Relaxed structures from a DFT study of these cases:
- Al in place of one Ti atom 0.2 Å below the TiN(100) surface
- Al in place of one Ti atom 2.2 Å below the TiN(100) surface
- Al in place of one Ti atom 4.2 Å below the TiN(100) surface

They can include metastable forms, forms that only their symmetry keeps from distorting, and reference structures, such as a clean host or a free molecule. Many lattices were held, and may come from another functional. Learned potentials proposed many of the starting structures, and made any amorphous part.

A slab (48 N and 48 Ti atoms), relaxed in rev-vdW-DF2 with the first 32 atoms held:
96
Lattice="8.4645 0 0 0 8.4645 0 0 0 24.1" pbc="T T F"
N 0 0 5.5
Ti 2.116 0 5.5
N 4.232 0 5.5
Ti 6.348 0 5.5
Ti 0 2.116 5.5
N 2.116 2.116 5.5
Ti 4.232 2.116 5.5
N 6.348 2.116 5.5
N 0 4.232 5.5
Ti 2.116 4.232 5.5
N 4.232 4.232 5.5
Ti 6.348 4.232 5.5
Ti 0 6.348 5.5
N 2.116 6.348 5.5
Ti 4.232 6.348 5.5
N 6.348 6.348 5.5
Ti 0 0 7.616
N 2.116 0 7.616
Ti 4.232 0 7.616
N 6.348 0 7.616
N 0 2.116 7.616
Ti 2.116 2.116 7.616
N 4.232 2.116 7.616
Ti 6.348 2.116 7.616
Ti 0 4.232 7.616
N 2.116 4.232 7.616
Ti 4.232 4.232 7.616
N 6.348 4.232 7.616
N 0 6.348 7.616
Ti 2.116 6.348 7.616
N 4.232 6.348 7.616
Ti 6.348 6.348 7.616
N 0 0 9.735
Ti 2.116 0 9.721
N 4.232 0 9.735
Ti 6.348 0 9.721
Ti 0 2.116 9.721
N 2.116 2.116 9.735
Ti 4.232 2.116 9.721
N 6.348 2.116 9.735
N 0 4.232 9.735
Ti 2.116 4.232 9.721
N 4.232 4.232 9.735
Ti 6.348 4.232 9.721
Ti 0 6.348 9.721
N 2.116 6.348 9.735
Ti 4.232 6.348 9.721
N 6.348 6.348 9.735
N 2.115 -0.001 11.812
N 6.348 0 11.812
N -0.001 2.116 11.812
N 4.232 2.116 11.812
N 2.115 4.232 11.812
N 6.348 4.232 11.812
N -0.001 6.348 11.812
N 4.232 6.348 11.812
Ti -0.001 -0.001 11.862
Ti 4.232 0 11.862
Ti 2.115 2.116 11.862
Ti 6.348 2.116 11.862
Ti -0.001 4.232 11.862
Ti 4.232 4.232 11.862
Ti 2.115 6.348 11.862
Ti 6.348 6.348 11.862
Ti 2.115 -0.001 13.908
Ti 6.348 -0.001 13.908
Ti 4.231 2.115 13.908
Ti 8.464 2.115 13.908
Ti 2.115 4.232 13.908
Ti 6.347 4.231 13.908
Ti -0.001 6.348 13.908
Ti 4.231 6.348 13.908
N -0.001 -0.001 13.965
N 4.231 -0.001 13.965
N 2.115 2.115 13.965
N 6.348 2.115 13.965
N -0.001 4.232 13.965
N 4.231 4.232 13.965
N 2.115 6.348 13.965
N 6.348 6.348 13.965
Ti 4.231 -0.001 15.937
Ti 2.115 2.115 15.937
Ti 6.348 2.115 15.937
Ti 4.231 4.231 15.937
Ti 8.463 4.232 15.937
Ti 2.115 6.347 15.937
Ti 6.347 6.348 15.937
Ti 8.464 8.463 15.937
N 4.231 2.115 16.108
N 8.463 2.115 16.108
N 2.115 4.231 16.108
N 6.347 4.231 16.108
N 4.231 6.348 16.108
N 8.463 6.348 16.108
N 2.115 8.464 16.108
N 6.347 8.464 16.108

A slab (1 Al, 48 N and 47 Ti atoms), relaxed in rev-vdW-DF2 with the first 32 atoms held:
96
Lattice="8.4645 0 0 0 8.4645 0 0 0 24.1" pbc="T T F"
N 0 0 5.5
Ti 2.116 0 5.5
N 4.232 0 5.5
Ti 6.348 0 5.5
Ti 0 2.116 5.5
N 2.116 2.116 5.5
Ti 4.232 2.116 5.5
N 6.348 2.116 5.5
N 0 4.232 5.5
Ti 2.116 4.232 5.5
N 4.232 4.232 5.5
Ti 6.348 4.232 5.5
Ti 0 6.348 5.5
N 2.116 6.348 5.5
Ti 4.232 6.348 5.5
N 6.348 6.348 5.5
Ti 0 0 7.616
N 2.116 0 7.616
Ti 4.232 0 7.616
N 6.348 0 7.616
N 0 2.116 7.616
Ti 2.116 2.116 7.616
N 4.232 2.116 7.616
Ti 6.348 2.116 7.616
Ti 0 4.232 7.616
N 2.116 4.232 7.616
Ti 4.232 4.232 7.616
N 6.348 4.232 7.616
N 0 6.348 7.616
Ti 2.116 6.348 7.616
N 4.232 6.348 7.616
Ti 6.348 6.348 7.616
N 0 0 9.738
Ti 2.116 0.001 9.717
N 4.232 0 9.738
Ti 0.001 2.116 9.717
N 2.116 2.116 9.738
Ti 4.232 2.116 9.717
N 6.348 2.116 9.735
N 0 4.232 9.738
Ti 2.116 4.232 9.717
N 4.232 4.232 9.738
Ti 6.348 4.236 9.732
N 2.116 6.349 9.735
Ti 4.236 6.349 9.732
N 6.348 6.349 9.72
Ti 8.461 6.349 9.732
Ti 6.348 8.461 9.732
N 2.116 -0.001 11.812
N -0.001 2.116 11.812
N 4.233 2.116 11.812
N 2.116 4.233 11.812
N 6.349 4.24 11.815
N 4.24 6.349 11.815
Ti 6.349 6.349 11.828
N 8.458 6.349 11.815
N 6.349 8.458 11.815
Ti 0.004 0.004 11.867
Ti 4.229 0.004 11.867
Ti 2.116 2.116 11.875
Ti 6.349 2.116 11.868
Ti 0.004 4.229 11.867
Ti 4.229 4.229 11.867
Ti 2.116 6.349 11.868
Ti 4.252 2.117 13.915
Ti 8.445 2.116 13.915
Ti 6.349 4.239 13.904
Ti 2.116 4.252 13.915
Ti 4.239 6.349 13.904
Ti 8.458 6.349 13.904
Ti 2.116 8.445 13.915
Ti 6.349 8.458 13.904
N 0.004 0.004 13.967
N 4.229 0.004 13.967
N 2.116 2.116 13.968
N 6.349 2.116 13.975
N 0.004 4.229 13.967
N 4.229 4.229 13.967
N 2.116 6.349 13.975
N 6.349 6.349 13.994
Ti 0.016 0.016 15.937
Ti 4.216 0.016 15.937
Ti 2.116 2.116 15.934
Ti 6.349 2.116 15.946
Ti 0.016 4.216 15.937
Ti 4.216 4.216 15.937
Ti 2.116 6.349 15.946
Al 6.349 6.349 15.974
N 4.252 2.116 16.12
N 8.445 2.117 16.12
N 2.116 4.252 16.12
N 6.349 4.291 16.084
N 4.291 6.349 16.084
N 8.406 6.349 16.084
N 2.116 8.445 16.12
N 6.349 8.407 16.084

A slab (1 Al, 48 N and 47 Ti atoms), relaxed in rev-vdW-DF2 with the first 32 atoms held:
96
Lattice="8.4645 0 0 0 8.4645 0 0 0 24.1" pbc="T T F"
N 0 0 5.5
Ti 2.116 0 5.5
N 4.232 0 5.5
Ti 6.348 0 5.5
Ti 0 2.116 5.5
N 2.116 2.116 5.5
Ti 4.232 2.116 5.5
N 6.348 2.116 5.5
N 0 4.232 5.5
Ti 2.116 4.232 5.5
N 4.232 4.232 5.5
Ti 6.348 4.232 5.5
Ti 0 6.348 5.5
N 2.116 6.348 5.5
Ti 4.232 6.348 5.5
N 6.348 6.348 5.5
Ti 0 0 7.616
N 2.116 0 7.616
Ti 4.232 0 7.616
N 6.348 0 7.616
N 0 2.116 7.616
Ti 2.116 2.116 7.616
N 4.232 2.116 7.616
Ti 6.348 2.116 7.616
Ti 0 4.232 7.616
N 2.116 4.232 7.616
Ti 4.232 4.232 7.616
N 6.348 4.232 7.616
N 0 6.348 7.616
Ti 2.116 6.348 7.616
N 4.232 6.348 7.616
Ti 6.348 6.348 7.616
N 0 0 9.735
Ti 2.119 0.003 9.715
N 4.232 0.003 9.735
Ti 6.346 0.003 9.715
Ti 0 2.116 9.725
N 2.119 2.116 9.735
Ti 4.232 2.116 9.716
N 6.345 2.116 9.735
N 0 4.232 9.735
Ti 2.119 4.23 9.715
N 4.232 4.229 9.735
Ti 6.346 4.23 9.715
Ti 0 6.348 9.727
N 2.116 6.348 9.735
Ti 4.232 6.349 9.725
N 6.348 6.348 9.735
N 0 2.116 11.809
Ti 2.094 2.116 11.849
Ti 6.371 2.116 11.849
N 2.113 4.236 11.808
N 6.352 4.236 11.808
Ti 4.232 4.255 11.849
N 0 6.349 11.809
N 4.232 6.349 11.809
Ti 4.232 8.442 11.849
N 2.112 8.461 11.808
N 6.352 8.461 11.808
Ti 0 0.008 11.858
N 4.232 2.116 11.897
Ti 0 4.224 11.858
Ti 2.124 6.348 11.858
Ti 6.34 6.348 11.858
N 4.232 0.072 13.95
Ti 0 2.116 13.903
N 2.189 2.116 13.95
Al 4.232 2.116 13.914
N 6.276 2.116 13.95
N 4.232 4.16 13.95
Ti 2.098 4.251 13.906
Ti 6.367 4.251 13.906
Ti 0 6.349 13.905
Ti 4.232 6.349 13.903
Ti 2.098 8.446 13.906
Ti 6.367 8.446 13.906
N 0 0.008 13.96
N 0 4.225 13.96
N 2.124 6.349 13.96
N 6.341 6.349 13.959
Ti 0 0.007 15.935
Ti 2.107 2.117 15.921
Ti 6.358 2.116 15.92
Ti 0 4.225 15.935
Ti 4.233 4.242 15.92
Ti 2.124 6.348 15.935
Ti 6.341 6.348 15.935
Ti 4.232 8.455 15.921
N 4.232 2.116 15.984
N 2.118 0.002 16.111
N 6.347 0.002 16.111
N 0 2.116 16.099
N 2.118 4.231 16.111
N 6.347 4.231 16.111
N 0 6.349 16.108
N 4.233 6.349 16.098

A slab (1 Al, 48 N and 47 Ti atoms), relaxed in rev-vdW-DF2 with the first 32 atoms held:
96
Lattice="8.4645 0 0 0 8.4645 0 0 0 24.1" pbc="T T F"
N 0 0 5.5
Ti 2.116 0 5.5
N 4.232 0 5.5
Ti 6.348 0 5.5
Ti 0 2.116 5.5
N 2.116 2.116 5.5
Ti 4.232 2.116 5.5
N 6.348 2.116 5.5
N 0 4.232 5.5
Ti 2.116 4.232 5.5
N 4.232 4.232 5.5
Ti 6.348 4.232 5.5
Ti 0 6.348 5.5
N 2.116 6.348 5.5
Ti 4.232 6.348 5.5
N 6.348 6.348 5.5
Ti 0 0 7.616
N 2.116 0 7.616
Ti 4.232 0 7.616
N 6.348 0 7.616
N 0 2.116 7.616
Ti 2.116 2.116 7.616
N 4.232 2.116 7.616
Ti 6.348 2.116 7.616
Ti 0 4.232 7.616
N 2.116 4.232 7.616
Ti 4.232 4.232 7.616
N 6.348 4.232 7.616
N 0 6.348 7.616
Ti 2.116 6.348 7.616
N 4.232 6.348 7.616
Ti 6.348 6.348 7.616
Ti 2.116 0.016 9.712
N 4.235 0.003 9.733
N 8.462 0.003 9.733
Ti 0.006 2.116 9.717
N 2.116 2.116 9.743
Ti 4.226 2.116 9.717
N 6.348 2.116 9.735
Ti 2.116 4.217 9.712
N 4.235 4.229 9.733
Ti 6.348 4.238 9.717
N 8.462 4.229 9.733
Ti 4.248 6.348 9.712
N 6.348 6.348 9.743
Ti 8.449 6.348 9.712
Ti 6.348 8.459 9.717
N 2.116 6.348 9.783
N 0.005 2.116 11.808
N 4.227 2.116 11.808
N 6.348 4.238 11.808
N 2.116 4.309 11.811
N 0.077 6.348 11.811
Al 2.116 6.348 11.814
N 4.155 6.348 11.811
N 2.116 8.388 11.811
N 6.348 8.459 11.808
Ti 4.243 0.01 11.855
Ti 8.454 0.01 11.855
Ti 2.116 2.116 11.867
Ti 6.348 2.116 11.861
Ti 4.243 4.222 11.855
Ti 8.454 4.222 11.855
Ti 6.348 6.348 11.867
Ti 2.116 0.03 13.911
Ti 0.02 2.116 13.904
N 2.116 2.116 13.949
Ti 4.212 2.116 13.904
Ti 2.116 4.202 13.911
Ti 6.348 4.252 13.904
N 2.116 6.348 13.884
Ti 4.262 6.348 13.911
N 6.348 6.348 13.949
Ti 8.434 6.348 13.911
Ti 6.349 8.444 13.904
N 4.236 0.003 13.96
N 8.461 0.003 13.96
N 6.348 2.116 13.965
N 4.236 4.229 13.961
N 8.461 4.229 13.96
Ti 2.116 2.116 15.932
Ti 6.348 2.116 15.932
Ti 0.003 4.235 15.932
Ti 4.23 4.235 15.932
Ti 2.116 6.348 15.914
Ti 6.348 6.348 15.932
Ti 0.003 8.462 15.932
Ti 4.23 8.462 15.932
N 6.348 0 16.105
N 0 2.116 16.105
N 4.232 2.116 16.105
N 2.116 4.247 16.092
N 6.348 4.232 16.105
N 0.015 6.348 16.092
N 4.217 6.348 16.092
N 2.116 8.449 16.092
